Relaxed structures: R-3c Zr3O(0001) on R-3m Bi2Te2S(0001)

4 cells of Zr3O(0001) on 7 of Bi2Te2S(0001), with [1-210] along [41-50]; the film is strained by −0.2% and −0.2% in the plane and +0.2% along its normal. The learned potential PET-MAD placed the film on the substrate, for up to three pairs of terminations. DFT then relaxed up to 6 Å on each side of the interface, with the rest of the substrate held and the rest of the film rigid, and the same atoms of each slab alone.

The interface (42 Bi, 20 O, 21 S, 42 Te and 60 Zr atoms), relaxed in r2SCAN+rVV10:
185
Lattice="-2.1296 11.0657 0 -8.5184 -7.3771 0 0 0 56" pbc="T T F"
Te -6.383 -3.685 7.026
Te -8.512 0.003 7.026
Te -4.253 0.003 7.026
Te -10.642 3.692 7.026
Te -6.383 3.692 7.026
Te -2.124 3.692 7.026
Te -4.253 7.38 7.026
Bi -8.513 -2.454 8.797
Bi -4.254 -2.454 8.797
Bi -6.384 1.235 8.797
Bi -2.124 1.235 8.797
Bi -8.513 4.924 8.797
Bi -4.254 4.924 8.797
Bi -2.124 8.612 8.797
S -8.514 -4.915 10.54
S -6.384 -1.227 10.54
S -2.125 -1.227 10.54
S -8.514 2.462 10.54
S -4.254 2.462 10.54
S -6.384 6.15 10.54
S -2.125 6.15 10.54
Bi -6.389 -3.689 12.264
Bi -8.518 0 12.264
Bi -4.259 0 12.264
Bi 0 0 12.264
Bi -6.389 3.689 12.264
Bi -2.13 3.689 12.264
Bi -4.259 7.377 12.264
Te -8.518 -2.459 14.041
Te -4.259 -2.459 14.041
Te -6.389 1.23 14.041
Te -2.13 1.23 14.041
Te -8.518 4.918 14.041
Te -4.259 4.918 14.041
Te -2.13 8.607 14.041
Te -8.518 -4.918 17.221
Te -6.389 -1.229 17.221
Te -2.13 -1.23 17.221
Te -8.518 2.459 17.221
Te -4.259 2.459 17.221
Te -6.389 6.148 17.221
Te -2.13 6.148 17.221
Bi -6.389 -3.689 18.998
Bi -8.518 0 18.998
Bi -4.259 0 18.998
Bi 0 0 18.998
Bi -6.389 3.689 18.998
Bi -2.13 3.689 18.998
Bi -4.259 7.377 18.998
S -8.518 -2.459 20.728
S -4.259 -2.459 20.728
S -6.389 1.23 20.728
S -2.13 1.23 20.728
S -8.518 4.918 20.728
S -4.259 4.918 20.728
S -2.13 8.607 20.728
Bi -8.518 -4.918 22.458
Bi -6.389 -1.229 22.458
Bi -2.13 -1.23 22.458
Bi -8.518 2.459 22.458
Bi -4.259 2.459 22.458
Bi -6.389 6.148 22.458
Bi -2.13 6.148 22.458
Te -6.389 -3.689 24.235
Te -8.518 0 24.235
Te -4.259 0 24.235
Te 0 0 24.235
Te -6.389 3.689 24.235
Te -2.13 3.689 24.235
Te -4.259 7.377 24.235
Te -8.518 -2.459 27.414
Te -4.259 -2.459 27.414
Te -6.389 1.23 27.414
Te -2.13 1.23 27.414
Te -8.518 4.918 27.414
Te -4.259 4.918 27.414
Te -2.13 8.607 27.414
Bi -8.518 -4.918 29.191
Bi -6.389 -1.229 29.191
Bi -2.13 -1.23 29.191
Bi -8.518 2.459 29.191
Bi -4.259 2.459 29.191
Bi -6.389 6.148 29.191
Bi -2.13 6.148 29.191
S -6.389 -3.775 30.711
S -0.199 0.134 30.898
S -4.117 0.056 30.986
S -6.263 3.944 31.043
S -2.168 3.452 31.073
S -3.866 7.404 31.126
S -8.465 -0.986 31.316
Bi -7.993 1.382 32.267
Bi -2.271 1.073 32.437
Bi -4.989 5.496 32.67
Bi -2.456 9.209 32.929
Bi -7.2 -4.928 33.004
Bi -4.774 -3.166 32.964
Bi -9.28 -2.623 33.227
Te -3.569 -0.43 35.42
Te -9.971 3.761 35.409
Te -2.371 7.358 35.442
Te -7.437 -1.407 35.476
Te -6.204 2.909 35.498
Te -2.461 3.105 35.461
Te -6.267 7.069 35.778
Zr -5.665 0.4 37.411
Zr -2.627 9.488 37.538
Zr -8.916 -0.219 37.648
Zr -2.388 1.001 37.625
Zr -8.069 2.687 37.608
Zr -6.473 -2.94 37.675
Zr -4.383 3.276 37.703
Zr -1.161 4.202 37.699
Zr -3.742 6.377 37.701
Zr -7.803 -5.766 37.779
Zr -3.582 -2.099 37.796
Zr -6.781 5.341 37.841
O -7.412 0.909 38.873
O -3.056 4.62 38.945
O -6.259 -4.706 39.035
O -2.078 -0.889 38.961
Zr -6.952 -0.933 40.132
Zr -6.043 2.166 40.118
Zr -3.844 -0.306 40.226
Zr -0.664 0.287 40.229
Zr -2.629 2.812 40.219
Zr -1.736 5.866 40.241
Zr -3.769 8.329 40.223
Zr -8.013 -4.055 40.29
Zr -4.861 -3.449 40.267
Zr -9.149 1.473 40.258
Zr -4.846 5.116 40.284
Zr -8.068 4.58 40.355
O -5.236 -1.555 41.503
O -0.957 2.124 41.538
O -6.283 3.941 41.549
O -2.048 7.664 41.535
Zr -7.746 -5.895 42.833
Zr -6.656 -2.749 42.834
Zr -3.486 -2.206 42.833
Zr -8.81 -0.362 42.833
Zr -5.541 0.266 42.833
Zr -2.397 0.94 42.834
Zr -7.721 2.784 42.834
Zr -4.551 3.327 42.833
Zr -1.282 3.955 42.833
Zr -6.606 5.799 42.833
Zr -3.462 6.473 42.834
Zr -2.347 9.488 42.833
O -8.424 -2.178 44.131
O -4.165 1.51 44.131
O -9.489 3.355 44.131
O -5.229 7.043 44.131
Zr -8.021 -3.988 45.416
Zr -4.863 -3.458 45.419
Zr -7.049 -0.929 45.415
Zr -3.762 -0.3 45.416
Zr -0.604 0.231 45.419
Zr -9.086 1.545 45.416
Zr -5.928 2.075 45.419
Zr -2.79 2.76 45.415
Zr -8.114 4.604 45.415
Zr -4.827 5.233 45.416
Zr -1.669 5.764 45.419
Zr -3.855 8.293 45.415
O -6.293 -4.639 46.667
O -2.034 -0.951 46.667
O -7.358 0.893 46.667
O -3.099 4.582 46.667
Zr -7.766 -5.818 47.948
Zr -6.576 -2.77 47.942
Zr -3.507 -2.129 47.948
Zr -8.831 -0.285 47.948
Zr -5.589 0.214 47.943
Zr -2.317 0.919 47.942
Zr -7.641 2.763 47.942
Zr -4.572 3.404 47.948
Zr -1.33 3.903 47.943
Zr -6.654 5.747 47.943
Zr -3.382 6.452 47.942
Zr -2.395 9.436 47.943
O -5.227 -1.564 48.953
O -0.967 2.124 48.953
O -6.291 3.969 48.953
O -2.032 7.657 48.953

The strained slab of R-3c Zr3O(0001) alone (20 O and 60 Zr atoms), relaxed in r2SCAN+rVV10:
80
Lattice="-2.1296 11.0657 0 -8.5184 -7.3771 0 0 0 25.6" pbc="T T F"
Zr -7.69 -5.864 7.185
Zr -6.662 -2.818 7.178
Zr -3.431 -2.176 7.185
Zr -8.755 -0.332 7.185
Zr -5.597 0.289 7.179
Zr -2.403 0.871 7.178
Zr -7.727 2.715 7.178
Zr -4.496 3.357 7.185
Zr -1.338 3.978 7.179
Zr -6.662 5.822 7.179
Zr -3.468 6.404 7.178
Zr -2.402 9.511 7.179
O -6.295 -4.64 8.445
O -2.035 -0.951 8.445
O -7.359 0.893 8.445
O -3.1 4.581 8.445
Zr -8.069 -4.075 9.684
Zr -4.918 -3.383 9.678
Zr -6.957 -0.926 9.683
Zr -3.809 -0.386 9.684
Zr -0.659 0.306 9.678
Zr -9.133 1.458 9.684
Zr -5.983 2.15 9.678
Zr -2.697 2.763 9.683
Zr -8.021 4.607 9.683
Zr -4.874 5.147 9.684
Zr -1.724 5.838 9.678
Zr -3.762 8.296 9.683
O -5.229 -1.564 10.99
O -0.97 2.124 10.99
O -6.293 3.968 10.99
O -2.034 7.657 10.99
Zr -7.748 -5.896 12.302
Zr -6.658 -2.75 12.303
Zr -3.488 -2.208 12.302
Zr -8.812 -0.363 12.302
Zr -5.543 0.265 12.302
Zr -2.399 0.939 12.303
Zr -7.723 2.783 12.303
Zr -4.553 3.325 12.302
Zr -1.284 3.954 12.302
Zr -6.608 5.798 12.302
Zr -3.464 6.471 12.303
Zr -2.349 9.487 12.302
O -8.426 -2.179 13.6
O -4.167 1.509 13.6
O -9.491 3.353 13.6
O -5.231 7.042 13.6
Zr -8.023 -3.99 14.885
Zr -4.865 -3.459 14.888
Zr -7.051 -0.93 14.884
Zr -3.764 -0.301 14.885
Zr -0.606 0.23 14.888
Zr -9.088 1.543 14.885
Zr -5.93 2.074 14.888
Zr -2.792 2.758 14.884
Zr -8.116 4.603 14.884
Zr -4.829 5.232 14.885
Zr -1.671 5.762 14.888
Zr -3.857 8.291 14.884
O -6.295 -4.641 16.136
O -2.036 -0.952 16.136
O -7.36 0.892 16.136
O -3.101 4.581 16.136
Zr -7.768 -5.819 17.417
Zr -6.578 -2.771 17.411
Zr -3.509 -2.131 17.417
Zr -8.833 -0.286 17.417
Zr -5.591 0.213 17.412
Zr -2.319 0.918 17.411
Zr -7.643 2.762 17.411
Zr -4.574 3.402 17.417
Zr -1.332 3.902 17.412
Zr -6.656 5.746 17.412
Zr -3.384 6.45 17.411
Zr -2.397 9.434 17.412
O -5.229 -1.565 18.422
O -0.97 2.123 18.422
O -6.293 3.967 18.422
O -2.034 7.656 18.422

The interface (42 Bi, 20 O, 21 S, 42 Te and 60 Zr atoms), relaxed in r2SCAN+rVV10:
185
Lattice="-2.1296 11.0657 0 -8.5184 -7.3771 0 0 0 53.76" pbc="T T F"
Te -6.383 -3.685 6.654
Te -8.512 0.003 6.654
Te -4.253 0.003 6.654
Te -10.642 3.692 6.654
Te -6.383 3.692 6.654
Te -2.124 3.692 6.654
Te -4.253 7.38 6.654
Bi -8.513 -2.454 8.426
Bi -4.254 -2.454 8.426
Bi -6.384 1.235 8.426
Bi -2.124 1.235 8.426
Bi -8.513 4.924 8.426
Bi -4.254 4.924 8.426
Bi -2.124 8.612 8.426
S -8.514 -4.915 10.168
S -6.384 -1.227 10.168
S -2.125 -1.227 10.168
S -8.514 2.462 10.168
S -4.254 2.462 10.168
S -6.384 6.15 10.168
S -2.125 6.15 10.168
Bi -6.389 -3.689 11.893
Bi -8.518 0 11.893
Bi -4.259 0 11.893
Bi 0 0 11.893
Bi -6.389 3.689 11.893
Bi -2.13 3.689 11.893
Bi -4.259 7.377 11.893
Te -8.518 -2.459 13.67
Te -4.259 -2.459 13.67
Te -6.389 1.23 13.67
Te -2.13 1.23 13.67
Te -8.518 4.918 13.67
Te -4.259 4.918 13.67
Te -2.13 8.607 13.67
Te -8.518 -4.918 16.849
Te -6.389 -1.229 16.849
Te -2.13 -1.23 16.849
Te -8.518 2.459 16.849
Te -4.259 2.459 16.849
Te -6.389 6.148 16.849
Te -2.13 6.148 16.849
Bi -6.389 -3.689 18.626
Bi -8.518 0 18.626
Bi -4.259 0 18.626
Bi 0 0 18.626
Bi -6.389 3.689 18.626
Bi -2.13 3.689 18.626
Bi -4.259 7.377 18.626
S -8.518 -2.459 20.356
S -4.259 -2.459 20.356
S -6.389 1.23 20.356
S -2.13 1.23 20.356
S -8.518 4.918 20.356
S -4.259 4.918 20.356
S -2.13 8.607 20.356
Bi -8.518 -4.918 22.086
Bi -6.389 -1.229 22.086
Bi -2.13 -1.23 22.086
Bi -8.518 2.459 22.086
Bi -4.259 2.459 22.086
Bi -6.389 6.148 22.086
Bi -2.13 6.148 22.086
Te -6.389 -3.689 23.863
Te -8.518 0 23.863
Te -4.259 0 23.863
Te 0 0 23.863
Te -6.389 3.689 23.863
Te -2.13 3.689 23.863
Te -4.259 7.377 23.863
Te -8.518 -2.459 27.043
Te -4.259 -2.459 27.043
Te -6.389 1.23 27.043
Te -2.13 1.23 27.043
Te -8.518 4.918 27.043
Te -4.259 4.918 27.043
Te -2.13 8.607 27.043
Bi -8.518 -4.918 28.82
Bi -6.389 -1.229 28.82
Bi -2.13 -1.23 28.82
Bi -8.518 2.459 28.82
Bi -4.259 2.459 28.82
Bi -6.389 6.148 28.82
Bi -2.13 6.148 28.82
S -4.288 0.007 30.399
S -0.108 -0.006 30.432
S -4.204 7.327 30.452
S -6.268 3.675 30.601
S -8.632 -0.11 30.662
S -1.979 3.806 30.714
S -6.638 -3.492 30.758
Bi -4.121 -2.787 32.242
Bi -8.587 -2.407 32.205
Bi -5.891 1.484 32.247
Bi -2.816 1.508 32.443
Bi -8.777 4.38 32.387
Bi -1.836 9.115 32.399
Bi -4.784 5.627 32.6
Te -2.238 -1.064 34.066
Te -8.349 -5.182 34.239
Te -7.86 0.285 34.505
Te -6.758 3.622 34.462
Te -2.631 6.917 34.516
Te -3.238 3.535 34.637
Te -5.756 -2.413 34.654
O -4.629 0.839 35.819
O -9.952 2.756 35.764
O -8.901 -2.827 35.921
O -5.672 6.371 35.862
Zr -2.854 8.961 36.681
Zr -8.077 -6.557 36.795
Zr -7.186 -3.517 36.831
Zr -3.841 -2.89 36.791
Zr -9.223 -1.055 36.813
Zr -6.031 -0.315 36.776
Zr -2.939 0.247 36.777
Zr -8.261 2.086 36.755
Zr -4.945 2.628 36.837
Zr -3.984 5.715 36.827
Zr -1.685 3.312 36.949
Zr -7.065 5.233 36.86
O -6.727 -5.297 38.139
O -2.471 -1.589 38.056
O -7.843 0.246 38.066
O -3.56 3.905 38.129
Zr -4.254 -1.024 39.34
Zr -1.115 -0.353 39.342
Zr -6.465 1.48 39.349
Zr -4.209 7.663 39.336
Zr -8.481 -4.739 39.415
Zr -5.348 -4.036 39.383
Zr -7.431 -1.569 39.361
Zr -9.597 0.822 39.357
Zr -3.182 2.093 39.403
Zr -8.481 3.949 39.385
Zr -5.315 4.491 39.39
Zr -2.181 5.168 39.395
O -5.676 -2.207 40.659
O -1.421 1.462 40.675
O -6.747 3.306 40.674
O -2.493 7.008 40.664
Zr -8.198 -6.552 41.973
Zr -7.109 -3.405 41.974
Zr -3.939 -2.863 41.973
Zr -9.263 -1.019 41.973
Zr -5.994 -0.39 41.973
Zr -2.85 0.283 41.974
Zr -8.174 2.127 41.974
Zr -5.004 2.67 41.973
Zr -1.735 3.298 41.973
Zr -7.059 5.143 41.973
Zr -3.915 5.816 41.974
Zr -2.8 8.831 41.973
O -8.88 -2.832 43.273
O -4.621 0.856 43.273
O -9.945 2.701 43.273
O -5.686 6.389 43.273
Zr -8.475 -4.647 44.554
Zr -5.321 -4.114 44.565
Zr -7.502 -1.582 44.556
Zr -4.215 -0.958 44.554
Zr -1.061 -0.425 44.565
Zr -9.539 0.886 44.554
Zr -6.385 1.419 44.565
Zr -3.243 2.107 44.556
Zr -8.567 3.951 44.556
Zr -5.28 4.574 44.554
Zr -2.126 5.108 44.565
Zr -4.308 7.639 44.556
O -6.748 -5.295 45.8
O -2.489 -1.607 45.8
O -7.813 0.238 45.8
O -3.554 3.926 45.8
Zr -8.146 -6.51 47.099
Zr -7.102 -3.477 47.1
Zr -3.887 -2.821 47.099
Zr -9.211 -0.977 47.099
Zr -6.048 -0.381 47.095
Zr -2.843 0.212 47.1
Zr -8.167 2.056 47.1
Zr -4.952 2.712 47.099
Zr -1.788 3.308 47.095
Zr -7.112 5.152 47.095
Zr -3.908 5.745 47.1
Zr -2.853 8.84 47.095

The strained slab of R-3c Zr3O(0001) alone (20 O and 60 Zr atoms), relaxed in r2SCAN+rVV10:
80
Lattice="-2.1296 11.0657 0 -8.5184 -7.3771 0 0 0 25.6" pbc="T T F"
O -8.9 -2.811 7.146
O -4.64 0.877 7.146
O -9.964 2.721 7.146
O -5.705 6.41 7.146
Zr -6.04 -0.277 8.148
Zr -1.781 3.411 8.148
Zr -7.105 5.255 8.149
Zr -2.846 8.944 8.148
Zr -8.149 -6.557 8.154
Zr -7.205 -3.449 8.155
Zr -3.889 -2.869 8.154
Zr -9.213 -1.024 8.153
Zr -2.946 0.239 8.155
Zr -8.27 2.084 8.155
Zr -4.954 2.664 8.153
Zr -4.011 5.772 8.155
O -6.776 -5.274 9.443
O -2.517 -1.585 9.443
O -7.841 0.259 9.443
O -3.582 3.947 9.443
Zr -8.546 -4.697 10.684
Zr -5.39 -4.03 10.686
Zr -7.455 -1.561 10.685
Zr -4.287 -1.008 10.684
Zr -1.131 -0.342 10.686
Zr -9.611 0.836 10.684
Zr -6.455 1.503 10.686
Zr -3.195 2.127 10.685
Zr -8.519 3.972 10.685
Zr -5.352 4.525 10.684
Zr -2.195 5.192 10.686
Zr -4.26 7.66 10.685
O -5.71 -2.198 11.988
O -1.451 1.491 11.988
O -6.775 3.335 11.988
O -2.516 7.024 11.988
Zr -8.228 -6.53 13.296
Zr -7.139 -3.384 13.296
Zr -3.969 -2.841 13.296
Zr -9.293 -0.997 13.296
Zr -6.024 -0.368 13.296
Zr -2.88 0.305 13.296
Zr -8.204 2.149 13.296
Zr -5.034 2.692 13.296
Zr -1.765 3.32 13.296
Zr -7.089 5.164 13.296
Zr -3.945 5.838 13.296
Zr -2.829 8.853 13.296
O -8.91 -2.81 14.596
O -4.651 0.878 14.596
O -9.975 2.722 14.596
O -5.716 6.411 14.596
Zr -8.505 -4.625 15.877
Zr -5.35 -4.092 15.887
Zr -7.532 -1.56 15.878
Zr -4.245 -0.937 15.877
Zr -1.091 -0.403 15.887
Zr -9.569 0.908 15.877
Zr -6.415 1.441 15.887
Zr -3.273 2.129 15.878
Zr -8.597 3.973 15.878
Zr -5.31 4.596 15.877
Zr -2.156 5.129 15.887
Zr -4.338 7.661 15.878
O -6.778 -5.273 17.122
O -2.519 -1.585 17.122
O -7.843 0.259 17.122
O -3.584 3.948 17.122
Zr -8.176 -6.488 18.421
Zr -7.132 -3.455 18.422
Zr -3.917 -2.8 18.421
Zr -9.241 -0.955 18.421
Zr -6.077 -0.359 18.418
Zr -2.873 0.234 18.422
Zr -8.197 2.078 18.422
Zr -4.981 2.733 18.421
Zr -1.818 3.329 18.418
Zr -7.142 5.174 18.418
Zr -3.938 5.767 18.422
Zr -2.883 8.862 18.418
